Relaxed structures: amorphous SiO2/HfO2 with an oxide layer of 50% C and 50% Cs

Each slab has the added oxide between SiO2 below and HfO2 above. Learned potentials melted, quenched and relaxed it. DFT then relaxed only its middle, for up to 12 steps.

A slab (C4Cs4Hf24O106Si24), relaxed in r2SCAN:
162
Lattice="10.5 0 0 0 10.5 0 0 0 30" pbc="T T F"
O 5.09 1.649 5.075
O 2.459 2.173 5.091
O 3.092 10.142 5.058
O 7.808 2.2 5.34
O 2.63 7.328 5.365
Si 3.602 1.123 5.561
O 6.095 4.151 5.602
O 10.441 2.784 5.655
O 2.141 4.635 5.748
O 9.418 0.23 5.819
Si 6.279 2.517 5.792
O 0.182 6.115 5.811
Si 3.26 8.761 5.908
Si 1.507 3.139 5.987
Si 9.194 1.832 6.117
Si 1.749 6.162 6.141
O 4.846 8.746 6.131
O 8.343 5.433 6.247
O 9.32 8.074 6.375
O 6.265 6.781 6.547
Si 6.777 5.261 6.592
Si 9.443 6.507 6.746
O 7.219 9.412 6.67
Si 8.832 9.543 6.771
Si 6.088 8.315 7.038
O 3.617 1.126 7.191
O 6.202 2.205 7.391
O 2.619 8.9 7.386
O 1.699 2.822 7.582
O 8.988 1.961 7.741
O 1.749 6.509 7.748
O 6.53 4.688 8.092
Si 3.077 2.262 8.218
O 4.138 3.494 8.319
O 9.324 9.931 8.27
O 9.465 6.393 8.378
Si 5.746 3.326 8.469
Si 2.61 7.685 8.46
O 5.972 8.357 8.67
O 3.969 6.852 8.774
Si 9.255 0.899 8.937
O 0.084 1.344 9.748
O 3.047 1.61 9.684
O 2.005 8.432 9.731
Si 5.043 7.547 9.768
O 6.157 2.864 9.952
Si 9.41 6.492 9.98
O 8.083 0.787 10.065
O 8.712 7.92 10.415
O 5.873 6.353 10.477
O 8.36 5.365 10.584
O 0.298 6.406 10.814
O 4.239 8.379 10.883
Si 2.565 9.024 11.159
Si 0.514 0.963 11.268
Si 3.195 1.492 11.286
Si 7.012 5.734 11.415
O 1.05 9.971 11.371
Si 5.987 2.851 11.542
Si 8.136 0.692 11.67
O 3.417 10.443 11.662
O 1.708 1.958 11.835
O 4.425 2.431 11.873
Si 8.487 8.143 12.003
O 6.4 4.348 12.098
O 9.633 1.128 12.18
O 6.962 1.701 12.214
O 7.883 9.661 12.242
Si 0.726 6.935 12.341
O 2.064 7.924 12.308
O 7.418 6.955 12.478
O 9.89 7.92 12.784
O 0.923 5.824 13.419
Cs 5.141 9.413 13.825
Cs 3.133 4.144 14.211
Cs 0.695 9.975 14.533
O 3.202 1.037 14.834
O 5.944 4.779 15.574
O 7.796 0.236 15.768
C 2.97 1.014 16.07
C 7.833 1.332 16.14
C 6.752 5.442 16.054
Cs 0.206 6.05 16.076
O 5.044 7.634 16.063
O 7.895 2.458 16.445
O 7.621 6.097 16.489
O 2.824 2.138 16.716
O 2.811 10.337 16.651
O 3.252 6.47 16.75
C 4.197 7.354 16.899
O 4.176 7.926 18.136
O 9.252 0.894 18.528
O 4.007 4.372 18.545
O 9.259 4.424 18.514
O 1.51 4.471 18.508
O 9.323 7.926 18.492
O 4.036 0.936 18.644
O 6.809 0.888 18.615
O 6.796 4.412 18.619
O 1.65 7.919 18.587
O 1.505 0.914 18.665
O 6.86 7.922 18.653
Hf 2.776 9.788 18.749
Hf 2.864 2.634 18.821
Hf 2.804 6.067 18.842
Hf 8.084 2.674 18.968
Hf 8.098 6.169 18.978
Hf 8.117 9.655 19
Hf 0.16 0.919 20.102
Hf 5.415 0.899 20.09
Hf 0.19 4.412 20.06
Hf 5.395 4.395 20.074
Hf 0.24 7.927 20.058
Hf 5.475 7.92 20.099
O 4.306 6.242 20.204
O 4.284 9.54 20.17
O 9.557 6.18 20.342
O 4.31 2.666 20.351
O 9.528 2.678 20.352
O 9.536 9.645 20.389
O 1.564 2.711 20.499
O 6.827 2.659 20.55
O 1.565 6.149 20.52
O 1.562 9.669 20.512
O 6.835 6.154 20.567
O 6.823 9.661 20.577
O 0.426 0.921 22.21
O 5.675 0.916 22.222
O 0.421 4.417 22.211
O 5.671 4.411 22.224
O 0.423 7.918 22.212
O 5.672 7.907 22.224
O 2.955 0.916 22.406
O 8.204 0.914 22.416
O 2.951 4.42 22.408
O 8.198 4.411 22.424
O 2.953 7.918 22.408
O 8.201 7.913 22.419
Hf 1.837 2.667 22.689
Hf 7.087 2.661 22.711
Hf 1.837 6.168 22.692
Hf 7.087 6.162 22.71
Hf 1.838 9.668 22.692
Hf 7.09 9.663 22.706
Hf 4.421 0.914 23.803
Hf 9.679 0.915 23.801
Hf 4.42 4.415 23.805
Hf 9.678 4.412 23.803
Hf 4.42 7.914 23.805
Hf 9.677 7.914 23.802
O 0.474 2.667 24.168
O 3.274 2.667 24.219
O 5.717 2.661 24.183
O 8.531 2.661 24.236
O 0.473 6.165 24.169
O 3.274 6.168 24.224
O 5.717 6.16 24.183
O 8.532 6.165 24.232
O 0.472 9.67 24.167
O 3.273 9.666 24.227
O 5.716 9.664 24.173
O 8.53 9.666 24.232

A slab (C4Cs4Hf24O106Si24), relaxed in r2SCAN:
162
Lattice="10.5 0 0 0 10.5 0 0 0 30" pbc="T T F"
O 4.387 8.602 5.014
O 2.157 7.042 5.154
O 7.006 9.18 5.179
O 1.742 9.541 5.232
O 4.971 0.527 5.424
O 9.665 8.575 5.441
Si 2.89 8.423 5.589
Si 5.517 9.542 5.731
O 10.315 5.756 5.834
O 5.868 2.868 5.868
O 2.182 4.626 5.894
O 7.888 6.806 5.938
O 10.125 0.453 5.962
O 8.047 4.34 6.038
Si 8.16 8.385 6.013
Si 1.388 6 6.131
Si 0.329 9.527 6.051
O 3.144 2.26 6.177
Si 4.702 1.822 6.335
O 0.4 2.81 6.352
Si 8.85 5.644 6.502
Si 1.938 3.24 6.656
Si 7.188 3.207 6.76
Si 9.874 1.693 6.933
O 8.286 2.009 6.916
O 3.113 8.473 7.206
O 5.635 9.435 7.344
O 8.072 8.752 7.607
O 0.643 9.047 7.589
O 1.496 6.551 7.663
Cs 4.953 6.081 7.827
O 4.987 1.571 7.928
O 8.966 5.626 8.126
Si 1.843 8.073 8.13
O 1.97 3.516 8.241
O 6.578 3.609 8.23
O 10.328 1.296 8.418
Si 6.776 9.222 8.471
Si 5.511 2.646 9.035
O 7.298 0.02 9.29
O 4.174 3.383 9.551
O 6.046 8.256 9.582
Si 2.583 3.051 9.658
Si 9.269 5.722 9.706
O 2.241 8.179 9.677
Si 0.463 1.101 9.875
O 2.06 1.517 9.882
O 0.372 5.83 9.975
O 8.543 7.037 10.331
O 6.207 2.102 10.364
O 0.138 10.104 10.424
O 8.777 4.478 10.65
Si 6.846 0.669 10.718
O 10.221 2.119 10.901
O 2.099 3.996 10.853
O 5.707 5.367 10.918
Si 1.239 5.292 11.244
Si 5.661 8.593 11.161
Si 2.562 7.987 11.274
O 5.728 10.199 11.364
O 4.153 8.152 11.523
O 2.251 6.457 11.712
O 8.038 0.862 11.76
C 5.333 4.872 11.907
Si 8.314 7.353 11.924
Si 0.111 9.576 11.979
O 6.793 7.909 12.111
Si 9.377 1.653 12.21
O 1.62 8.963 12.185
Si 9.135 4.549 12.263
O 9.473 8.447 12.317
O 0.232 4.891 12.446
O 8.401 5.94 12.794
O 10.291 0.435 12.892
O 4.853 4.421 12.868
O 8.939 3.063 12.954
O 3.666 1.817 15.533
C 4.519 1.027 15.635
O 5.376 0.247 15.677
O 8.301 1.113 15.743
Cs 5.4 5.81 15.734
Cs 0.929 0.452 15.784
Cs 0.984 6.001 15.795
O 7.12 8.509 15.895
C 7.531 1.95 15.987
C 8.264 8.552 16.076
O 6.709 2.772 16.167
O 9.427 8.571 16.218
O 2.335 8.675 16.346
O 3.269 7.555 16.56
O 5.075 6.986 18.301
O 4.606 1.88 18.408
O 1.146 1.954 18.397
O 8.153 1.95 18.429
O 4.622 4.345 18.434
O 1.139 4.426 18.448
O 0.938 7.18 18.358
O 8.142 7.181 18.428
Hf 2.805 8.418 18.372
O 8.148 4.394 18.487
O 4.647 9.54 18.485
O 1.032 9.685 18.471
O 8.132 9.666 18.492
Hf 6.375 3.09 18.849
Hf 2.897 3.108 18.884
Hf 9.886 3.131 18.893
Hf 6.419 8.334 18.907
Hf 9.849 8.372 18.896
Hf 4.592 0.457 19.943
Hf 1.162 5.839 19.918
Hf 4.684 5.814 19.89
O 2.935 6.914 19.861
Hf 1.16 0.522 19.976
Hf 8.126 0.547 19.969
Hf 8.141 5.794 19.975
O 6.367 1.67 20.228
O 2.883 1.697 20.275
O 9.891 1.685 20.257
O 9.873 6.933 20.305
O 2.884 4.427 20.421
O 6.377 4.4 20.393
O 9.894 4.415 20.427
O 6.438 6.958 20.384
O 2.85 9.679 20.356
O 6.377 9.686 20.443
O 9.87 9.677 20.455
O 1.138 0.325 22.099
O 4.637 0.319 22.099
O 8.132 0.323 22.102
O 1.13 5.573 22.103
O 4.63 5.574 22.104
O 8.132 5.571 22.103
O 1.131 3.048 22.297
O 4.633 3.046 22.29
O 8.129 3.045 22.294
O 1.127 8.297 22.297
O 4.631 8.294 22.3
O 8.135 8.293 22.291
Hf 2.882 4.163 22.583
Hf 6.38 4.165 22.585
Hf 9.879 4.163 22.585
Hf 2.88 9.411 22.582
Hf 6.384 9.411 22.584
Hf 9.881 9.413 22.582
Hf 1.133 1.575 23.683
Hf 4.634 1.575 23.681
Hf 8.13 1.577 23.685
Hf 1.126 6.825 23.688
Hf 4.628 6.825 23.69
Hf 8.131 6.827 23.687
O 2.885 0.28 24.054
O 6.385 0.282 24.056
O 9.885 0.286 24.05
O 2.885 2.721 24.106
O 6.379 2.726 24.113
O 9.879 2.726 24.112
O 2.879 5.529 24.059
O 6.378 5.533 24.06
O 9.879 5.533 24.058
O 2.875 7.972 24.112
O 6.384 7.974 24.111
O 9.877 7.977 24.118

A slab (C4Cs4Hf24O106Si24), relaxed in r2SCAN:
162
Lattice="10.5 0 0 0 10.5 0 0 0 30" pbc="T T F"
O 1.002 2.716 5.125
O 2.278 7.878 5.147
O 2.104 0.169 5.188
O 9.487 4.816 5.243
O 1.642 5.239 5.254
O 3.65 2.209 5.391
O 10.461 9.365 5.45
Si 2.14 1.703 5.74
Si 0.465 4.179 5.668
Si 1.547 9.244 5.729
O 4.192 6.049 5.833
O 9.032 7.354 5.833
O 7.857 9.764 5.796
O 6.905 5.936 5.891
Si 2.596 6.413 5.852
O 5.622 3.816 5.99
Si 8.516 5.862 6.104
O 6.033 1.217 6.162
Si 4.952 2.414 6.338
Si 9.152 8.893 6.262
Si 5.515 5.344 6.505
Si 6.982 0.121 6.864
O 0.287 3.91 7.258
O 1.738 9.137 7.333
O 2.01 1.713 7.376
O 2.138 6.531 7.407
O 8.753 5.523 7.668
O 6.092 9.52 7.694
O 8.085 0.843 7.848
O 4.447 2.524 7.889
O 9.304 9.105 7.897
O 5.449 5.414 8.141
Si 2.284 7.912 8.229
O 3.814 0.083 8.256
Si 3.244 1.565 8.418
Si 9.769 4.477 8.358
O 3.886 8.082 8.478
Si 4.805 9.402 8.665
Si 9.075 10.455 8.811
O 8.934 3.34 9.132
O 10.228 1.018 9.276
O 0.274 5.242 9.394
O 2.922 5.199 9.497
Si 4.565 5.203 9.541
O 1.554 7.968 9.664
O 2.979 1.957 9.935
Si 9.802 2.379 10.133
O 5.271 9.191 10.201
O 4.924 3.807 10.337
O 8.514 9.912 10.264
O 5.249 6.418 10.432
Si 1.51 4.702 10.498
O 0.532 3.229 10.698
Si 3.701 2.951 11.027
Cs 8.614 6.676 11.05
Si 4.943 7.855 11.11
Si 1.85 7.536 11.207
O 8.721 1.846 11.255
O 1.289 6.057 11.486
O 2.598 3.951 11.6
O 3.402 7.811 11.577
Si 8.62 0.276 11.673
O 4.276 1.974 12.177
O 1.018 8.536 12.16
O 6.003 8.036 12.331
O 10.006 0.039 12.477
O 7.366 10.337 12.582
O 2.213 0.366 12.875
Si 0.898 9.914 12.971
O 4.715 10.067 13.133
Si 3.742 0.852 13.205
Si 6.194 9.408 13.241
O 6.677 5.176 13.628
C 5.537 5.345 13.807
O 4.401 5.511 13.976
O 0.737 9.414 14.54
O 3.76 1.486 14.718
O 6.559 8.9 14.711
O 6.026 1.258 14.998
C 5.036 1.95 15.291
O 0.183 0.925 15.37
C 0.345 10.228 15.566
O 4.933 2.958 16.005
Cs 8.281 2.68 16.221
Cs 2.033 3.403 16.236
O 8.489 7.028 16.238
Cs 3.439 9.238 16.27
Hf 7.026 8.225 16.509
O 0.217 9.578 16.647
O 5.473 7.077 16.962
O 7.771 10.137 17.182
C 7.032 0.192 18.043
O 0.083 4.953 17.998
Hf 9.162 6.297 17.977
O 5.78 10.398 18.155
O 7.539 5.122 18.29
O 2.154 0.421 18.391
O 1.977 8.185 18.577
O 7.253 7.795 18.661
Hf 0.478 9.649 18.716
O 10.215 1.046 18.791
Hf 5.813 6.311 18.773
O 9.76 8.015 18.774
O 7.454 1.065 18.904
O 2.362 4.121 19.242
O 5.519 4.361 19.398
Hf 0.463 4.572 19.902
O 4.118 6.455 19.91
O 9.266 3.329 20.033
O 9.239 5.937 20.144
Hf 5.715 0.711 20.209
Hf 2.588 0.909 20.173
Hf 7.555 4.372 20.24
O 4.148 2.218 20.341
Hf 2.744 7.887 20.272
O 4.077 9.987 20.296
Hf 3.829 4.284 20.41
Hf 8.341 8.127 20.355
Hf 9.547 1.349 20.508
O 9.419 9.796 20.503
O 1.49 9.671 20.749
O 1.037 2.405 20.822
O 1.505 6.208 20.805
O 6.763 6.247 20.785
O 6.761 9.602 20.831
O 6.766 2.531 20.869
O 2.756 0.897 22.432
O 8.003 0.893 22.42
O 2.759 4.395 22.439
O 8.006 4.4 22.422
O 2.756 7.89 22.432
O 8.005 7.892 22.427
O 0.232 0.896 22.622
O 5.476 0.886 22.62
O 0.233 4.392 22.626
O 5.482 4.389 22.629
O 0.231 7.894 22.62
O 5.48 7.886 22.626
Hf 1.35 2.644 22.92
Hf 6.593 2.638 22.904
Hf 1.35 6.143 22.917
Hf 6.599 6.139 22.914
Hf 1.347 9.643 22.911
Hf 6.594 9.639 22.909
Hf 4.012 0.885 24.017
Hf 9.259 0.893 24.006
Hf 4.015 4.386 24.022
Hf 9.26 4.392 24.009
Hf 4.012 7.885 24.017
Hf 9.262 7.893 24.009
O 2.72 2.638 24.395
O 5.164 2.632 24.439
O 7.968 2.645 24.371
O 10.408 2.641 24.441
O 2.72 6.145 24.394
O 5.164 6.135 24.444
O 7.97 6.144 24.388
O 10.409 6.145 24.435
O 2.72 9.642 24.383
O 5.163 9.635 24.442
O 7.968 9.649 24.378
O 10.409 9.643 24.434

A slab (C4Cs4Hf24O106Si24), relaxed in r2SCAN:
162
Lattice="10.5 0 0 0 10.5 0 0 0 30" pbc="T T F"
O 3.56 4.599 5.01
O 1.228 3.155 5.213
O 5.62 2.829 5.336
O 6.222 5.467 5.264
O 1.014 5.761 5.363
O 0.452 0.403 5.608
O 6.392 0.08 5.721
Si 5.069 4.354 5.657
Si 2.032 4.522 5.662
O 8.871 6.285 5.678
O 6.923 8.059 5.786
O 0.21 8.219 5.868
Si 7.275 6.494 6.019
Si 0.953 1.858 6.174
Si 10.4 6.647 6.164
Si 6.131 1.59 6.288
Si 10.399 9.663 6.54
Si 7.186 9.444 6.6
O 8.786 9.761 6.711
O 2.431 1.623 6.783
O 7.603 1.926 6.848
O 10.278 2.245 7.228
O 4.848 4.446 7.263
O 2.263 4.556 7.274
O 5.017 1.381 7.442
O 8.531 4.134 7.603
O 7.056 6.276 7.611
Si 8.781 2.547 7.735
O 0.083 6.417 7.774
Si 3.51 1.493 7.976
O 0.661 9.747 7.986
O 6.623 9.384 8.135
Si 3.548 4.322 8.233
Si 7.683 5.137 8.542
O 3.064 0.186 8.785
O 3.448 2.837 8.88
Si 1.56 10.271 9.226
O 8.626 2.101 9.268
Si 10.324 6.05 9.322
O 6.576 4.409 9.444
O 3.621 5.378 9.429
O 8.761 5.749 9.551
Si 6.565 9.376 9.76
O 0.826 1.057 9.904
O 0.65 4.749 9.871
O 7.446 8.115 10.312
O 5.065 9.094 10.344
O 7.057 0.315 10.363
O 0.074 7.25 10.375
O 1.807 9.173 10.375
Si 8.011 1.591 10.676
Si 3.807 5.307 11.039
Si 6.553 4.301 11.072
Si 0.375 1.351 11.441
O 7.269 2.868 11.405
O 4.988 4.285 11.471
Si 0.948 4.449 11.457
O 4.039 6.834 11.459
O 9.274 1.109 11.585
O 7.148 5.689 11.669
Si 7.378 7.302 11.739
Si 4.659 8.303 11.712
O 0.64 2.905 11.829
O 2.507 4.705 11.758
Si 10.346 7.124 11.992
Si 1.871 9.319 11.988
O 0.112 5.543 12.339
O 1.25 0.298 12.352
O 8.833 7.517 12.433
O 3.438 9.129 12.447
O 6.082 8.004 12.494
O 0.948 8.14 12.636
Cs 4.116 2.518 14.162
O 5.985 0.415 14.584
O 6.058 4.689 14.679
Cs 9.014 2.885 15.582
Cs 6.813 8.066 15.642
Cs 2.302 7.898 15.706
O 9.635 8.531 15.695
C 5.971 0.446 15.834
O 1.992 3.227 15.839
C 6.031 5.066 15.869
O 4.877 5.377 16.434
O 4.825 0.381 16.459
O 7.119 0.486 16.482
O 0.989 5.101 16.541
O 7.169 5.225 16.51
C 9.85 9.294 16.638
O 0.343 10.149 16.62
C 1.82 4.103 16.677
O 9.128 9.279 17.767
O 2.438 4.104 17.886
O 2.576 9.439 18.244
O 9.424 4.165 18.289
O 9.492 1.334 18.394
O 2.483 1.443 18.351
O 2.485 6.626 18.392
O 9.473 6.675 18.366
O 6 6.76 18.427
O 5.973 9.461 18.362
O 5.959 1.5 18.535
O 5.977 4.236 18.491
Hf 0.871 0.238 18.579
Hf 4.288 0.168 18.607
Hf 7.616 0.253 18.579
Hf 7.696 5.356 18.647
Hf 0.619 5.456 18.644
Hf 4.347 5.485 18.554
Hf 2.513 8.066 19.831
O 0.623 9.188 19.832
Hf 2.477 2.767 19.888
Hf 9.459 2.785 19.855
Hf 5.946 2.866 19.944
Hf 9.431 8.011 19.879
Hf 5.993 8.116 19.893
O 0.79 3.953 19.985
O 4.057 4.008 19.97
O 7.836 9.245 20.003
O 4.223 9.228 20.119
O 7.76 3.955 20.158
O 0.746 1.426 20.324
O 4.174 1.445 20.336
O 7.742 1.448 20.323
O 0.71 6.699 20.328
O 4.248 6.703 20.295
O 7.743 6.679 20.329
O 2.469 2.583 22.001
O 5.972 2.586 21.998
O 9.463 2.589 22.003
O 2.485 7.832 21.994
O 5.979 7.835 21.994
O 9.471 7.836 22.001
O 2.474 0.057 22.19
O 5.978 0.06 22.189
O 9.476 0.059 22.193
O 2.478 5.304 22.194
O 5.978 5.307 22.197
O 9.477 5.31 22.204
Hf 0.725 1.172 22.484
Hf 4.226 1.174 22.479
Hf 7.726 1.178 22.481
Hf 0.73 6.42 22.484
Hf 4.229 6.423 22.481
Hf 7.726 6.426 22.486
Hf 2.475 3.836 23.587
Hf 5.974 3.837 23.587
Hf 9.473 3.837 23.591
Hf 2.48 9.085 23.579
Hf 5.979 9.088 23.579
Hf 9.477 9.089 23.584
O 0.719 2.54 23.957
O 4.225 2.543 23.954
O 7.719 2.544 23.959
O 0.729 4.982 24.016
O 4.224 4.986 24.012
O 7.724 4.987 24.016
O 0.735 7.791 23.951
O 4.233 7.793 23.952
O 7.723 7.795 23.959
O 0.727 10.232 24.01
O 4.227 10.236 24.004
O 7.729 10.238 24.007

A slab (C4Cs4Hf24O106Si24), relaxed in r2SCAN:
162
Lattice="10.5 0 0 0 10.5 0 0 0 30" pbc="T T F"
O 8.038 7.598 5.048
O 1.297 8.131 5.134
O 9.515 9.741 5.071
O 1.598 0.231 5.298
O 1.614 5.299 5.251
O 8.597 4.931 5.434
O 2.584 2.646 5.548
O 6.602 9.758 5.527
Si 0.568 9.525 5.631
Si 8.099 9.102 5.678
O 4.185 0.449 6.009
O 0.085 3.268 6.046
Si 8.619 6.443 6.012
Si 1.216 6.733 5.974
Si 2.69 1.112 6.131
Si 1.607 3.85 6.056
O 10.165 6.702 6.414
Si 9.147 3.828 6.509
O 7.977 2.748 6.675
Si 5.559 10.349 6.667
O 2.138 6.81 7.31
O 8.351 9.051 7.29
O 0.426 9.484 7.258
O 6.371 1.012 7.414
O 7.773 6.522 7.385
O 2.039 4.202 7.574
O 2.243 1.185 7.7
O 9.152 0.88 7.875
Si 7.746 1.691 7.871
O 5.19 9.317 7.899
O 9.245 4.48 8.018
Si 9.56 9.828 8.045
Si 2.451 5.575 8.322
O 6.657 4.666 8.645
Si 8.066 5.465 8.565
O 4.051 5.562 8.568
Si 2.151 0.925 9.317
O 7.512 2.081 9.426
Si 5.302 5.029 9.418
O 9.536 9.198 9.493
Si 4.833 9.688 9.471
O 3.579 0.175 9.603
O 1.597 5.669 9.687
O 0.832 0.259 9.947
O 8.578 6.181 9.917
O 2.381 2.362 10.111
O 4.948 3.689 10.249
O 6.152 10.367 10.216
O 4.347 8.371 10.313
O 5.757 6.172 10.466
Si 7.209 1.039 10.643
Si 9.897 9.831 10.964
O 8.639 0.477 11.206
Si 1.461 5.659 11.296
Si 8.995 6.829 11.355
O 9.184 8.376 11.623
Si 2.484 2.67 11.682
O 10.418 6.026 11.738
Si 3.71 7.956 11.748
O 6.5 2.059 11.755
Si 5.375 3.254 11.75
O 2.582 6.759 11.777
O 1.759 4.146 11.889
Si 6.095 6.159 12.036
O 7.684 6.418 12.316
O 0.377 9.91 12.299
O 3.976 2.753 12.373
O 3.025 9.283 12.399
O 5.865 4.606 12.545
O 1.89 1.444 12.571
O 5.007 7.28 12.622
Cs 9.219 3.275 12.909
Si 1.801 10.306 12.973
O 7.375 10.407 13.915
C 6.232 10.365 14.115
O 5.096 10.28 14.336
O 1.817 10.19 14.549
O 6.166 2.535 14.798
O 1.819 5.176 14.83
Cs 3.202 2.293 15.383
Cs 3.497 7.724 15.479
Cs 9.82 9.934 15.723
O 10.33 4.829 15.778
C 1.1 5.245 15.825
C 6.776 2.443 15.856
O 8.101 2.561 15.896
O 6.188 2.187 16.999
O 1.515 5.729 16.962
O 7.552 6.043 17.005
Hf 9.464 3.546 17.058
O 0.384 2.237 17.191
O 6.311 7.905 17.441
C 7.276 7.021 17.657
O 8.05 3.394 18.617
O 10.307 4.351 18.677
O 2.623 0.286 18.81
O 7.952 0.259 18.799
O 7.953 7.425 18.762
O 0.15 0.103 18.86
O 5.423 0.233 18.857
O 2.436 3.754 18.898
O 0.153 7.405 18.858
O 2.704 7.389 18.896
Hf 1.296 1.923 18.984
Hf 6.708 1.911 18.992
Hf 1.314 5.675 19.06
Hf 6.66 9.157 19.135
Hf 1.313 9.021 19.373
O 4.935 5.466 19.936
O 5.082 2.333 20.112
Hf 3.954 0.337 20.295
Hf 9.102 3.948 20.348
O 5.136 8.764 20.332
Hf 9.282 0.308 20.384
O 10.349 2.152 20.352
Hf 3.81 3.866 20.372
Hf 3.983 7.121 20.398
Hf 9.257 7.212 20.422
O 10.46 5.606 20.687
O 2.627 1.96 20.816
O 7.822 2.005 20.815
O 7.932 5.56 20.845
O 10.392 9.023 20.798
O 7.854 9.069 20.8
O 2.545 5.576 20.851
O 2.653 9.147 20.873
O 3.767 0.301 22.49
O 9.017 0.3 22.494
O 3.764 3.801 22.492
O 9.017 3.8 22.496
O 3.767 7.301 22.489
O 9.019 7.299 22.495
O 1.238 0.3 22.683
O 6.489 0.301 22.687
O 1.237 3.801 22.687
O 6.487 3.799 22.686
O 1.238 7.301 22.686
O 6.491 7.299 22.686
Hf 2.353 2.052 22.974
Hf 7.604 2.051 22.979
Hf 7.604 5.549 22.977
Hf 2.352 5.552 22.973
Hf 2.354 9.051 22.971
Hf 7.605 9.05 22.976
Hf 5.017 0.299 24.076
Hf 10.27 0.299 24.078
Hf 5.016 3.798 24.077
Hf 10.267 3.8 24.081
Hf 5.017 7.299 24.074
Hf 10.268 7.3 24.079
O 3.722 2.052 24.449
O 3.721 5.555 24.448
O 3.723 9.054 24.446
O 0.915 2.049 24.5
O 6.164 2.05 24.504
O 8.973 2.052 24.454
O 6.162 5.548 24.499
O 0.914 5.551 24.501
O 8.972 5.552 24.453
O 6.164 9.049 24.499
O 0.915 9.051 24.499
O 8.973 9.053 24.452

A slab (C4Cs4Hf24O106Si24), relaxed in r2SCAN:
162
Lattice="10.5 0 0 0 10.5 0 0 0 30" pbc="T T F"
O 3.55 8.438 5.026
O 6.117 7.909 5.088
O 0.806 8.001 5.221
O 8.722 7.001 5.259
O 2.307 5.9 5.468
Si 2.321 7.546 5.648
O 5.354 0.035 5.685
O 6.654 5.325 5.729
Si 4.986 8.916 5.713
Si 7.18 6.887 5.818
O 6.625 2.439 6.09
Si 10.06 7.42 6.125
Si 6.469 0.862 6.61
O 7.717 10.283 6.554
O 0.992 3.598 6.661
Si 6.401 3.985 6.671
Si 1.484 5.181 6.716
O 0.138 6.085 6.886
O 4.889 4.062 7.241
O 9.618 8.591 7.177
O 7.299 7.582 7.304
O 2.421 7.739 7.263
O 4.834 8.659 7.319
Si 8.091 9.01 7.541
O 7.447 4.266 7.87
O 2.571 5.163 7.942
Si 1.266 2.675 7.996
O 0.709 1.144 8.109
Si 3.432 8.661 8.113
O 2.777 10.134 8.106
O 6.251 1.048 8.235
O 2.889 2.609 8.187
Si 3.678 4.028 8.307
Si 1.509 0.065 9.049
O 7.714 9.504 9.036
O 0.635 3.503 9.229
Si 7.48 4.983 9.272
O 8.853 5.789 9.496
Si 6.836 0.28 9.59
O 3.736 8.112 9.564
O 0.646 9.285 9.61
O 6.194 5.882 9.734
O 4.162 4.302 9.832
O 7.488 3.731 10.299
O 1.969 0.749 10.432
O 5.536 10.418 10.457
O 7.891 1.018 10.599
Si 0.593 3.523 10.837
Si 5.029 5.314 10.75
Si 9.448 5.945 10.997
O 9.791 7.499 11.132
Si 3.471 7.881 11.126
Si 0.552 8.512 11.055
O 9.94 2.497 11.276
O 0.249 5.04 11.271
O 1.89 7.653 11.322
O 1.992 3.086 11.528
O 4.208 6.487 11.472
Si 2.345 1.516 11.809
Si 8.654 1.707 11.846
Si 7.302 4.152 11.85
O 5.753 4.568 12.021
O 3.992 9.092 12.042
Si 4.954 10.472 12.012
O 3.89 1.244 12.109
O 8.287 5.455 12.07
O 0.326 9.445 12.315
O 7.726 2.82 12.63
O 9.216 0.759 13.023
O 6.023 0.023 13.13
O 1.437 1.091 13.097
Si 0.169 0.106 13.43
Cs 7.676 8.304 13.429
O 0.16 10.05 14.906
Cs 7.473 2.47 15.465
Cs 3.464 8.454 15.536
Cs 3.181 2.704 15.92
O 8.179 5.729 15.938
O 8.158 9.983 15.924
O 6.326 8.719 15.994
O 10.152 2.845 16.287
C 6.939 9.737 16.325
O 4.418 5.748 16.407
C 8.422 6.613 16.651
Hf 10.081 9.74 16.883
O 6.367 0.174 17.066
O 5.813 4.153 17.142
O 1.101 4.302 17.199
O 8.698 7.582 17.229
O 0.819 8.237 17.18
C 0.171 3.38 17.255
C 5.129 5.267 17.285
O 0.85 0.542 17.522
O 10.409 3.073 18.532
O 5.298 5.782 18.499
O 8.687 10.082 18.572
O 8.04 5.484 18.818
O 7.927 2.539 18.864
O 2.733 5.981 18.881
Hf 1.635 7.73 18.934
O 2.961 9.426 18.879
Hf 6.902 0.765 18.964
O 2.468 2.507 19.098
O 5.416 2.234 19.173
Hf 6.617 4.128 19.18
Hf 1.63 0.556 19.327
Hf 1.369 4.461 19.346
O 0.249 6.311 19.396
O 0.558 9.175 19.845
O 5.727 10.241 20.065
Hf 9.281 2.575 20.418
Hf 9.078 5.903 20.415
Hf 4.123 6.044 20.425
O 0.068 1.017 20.494
Hf 3.952 2.605 20.48
Hf 4.173 9.241 20.545
Hf 9.26 9.636 20.48
O 5.203 4.311 20.639
O 5.256 7.598 20.561
O 10.436 4.217 20.757
O 3.04 0.712 20.93
O 8.012 0.806 20.89
O 2.704 4.284 20.937
O 2.67 7.652 20.921
O 8.445 7.804 20.853
O 7.88 4.162 20.974
O 3.92 2.499 22.607
O 9.169 2.496 22.605
O 3.921 5.988 22.605
O 9.169 5.993 22.605
O 3.923 9.488 22.601
O 9.176 9.49 22.605
O 1.39 2.491 22.796
O 6.641 2.493 22.799
O 1.391 5.99 22.796
O 6.642 5.991 22.801
O 1.396 9.491 22.803
O 6.646 9.489 22.793
Hf 2.507 0.743 23.086
Hf 7.759 0.743 23.081
Hf 2.51 4.242 23.087
Hf 7.759 4.242 23.087
Hf 2.51 7.74 23.083
Hf 7.762 7.74 23.087
Hf 5.172 2.491 24.192
Hf 10.421 2.491 24.19
Hf 5.173 5.989 24.193
Hf 10.424 5.99 24.19
Hf 5.175 9.489 24.185
Hf 10.422 9.49 24.192
O 1.066 0.743 24.615
O 3.876 0.744 24.556
O 6.317 0.738 24.606
O 9.123 0.745 24.558
O 1.071 4.239 24.613
O 3.877 4.248 24.566
O 6.321 4.238 24.617
O 9.128 4.248 24.563
O 1.072 7.739 24.613
O 3.879 7.742 24.555
O 6.322 7.743 24.613
O 9.13 7.743 24.562
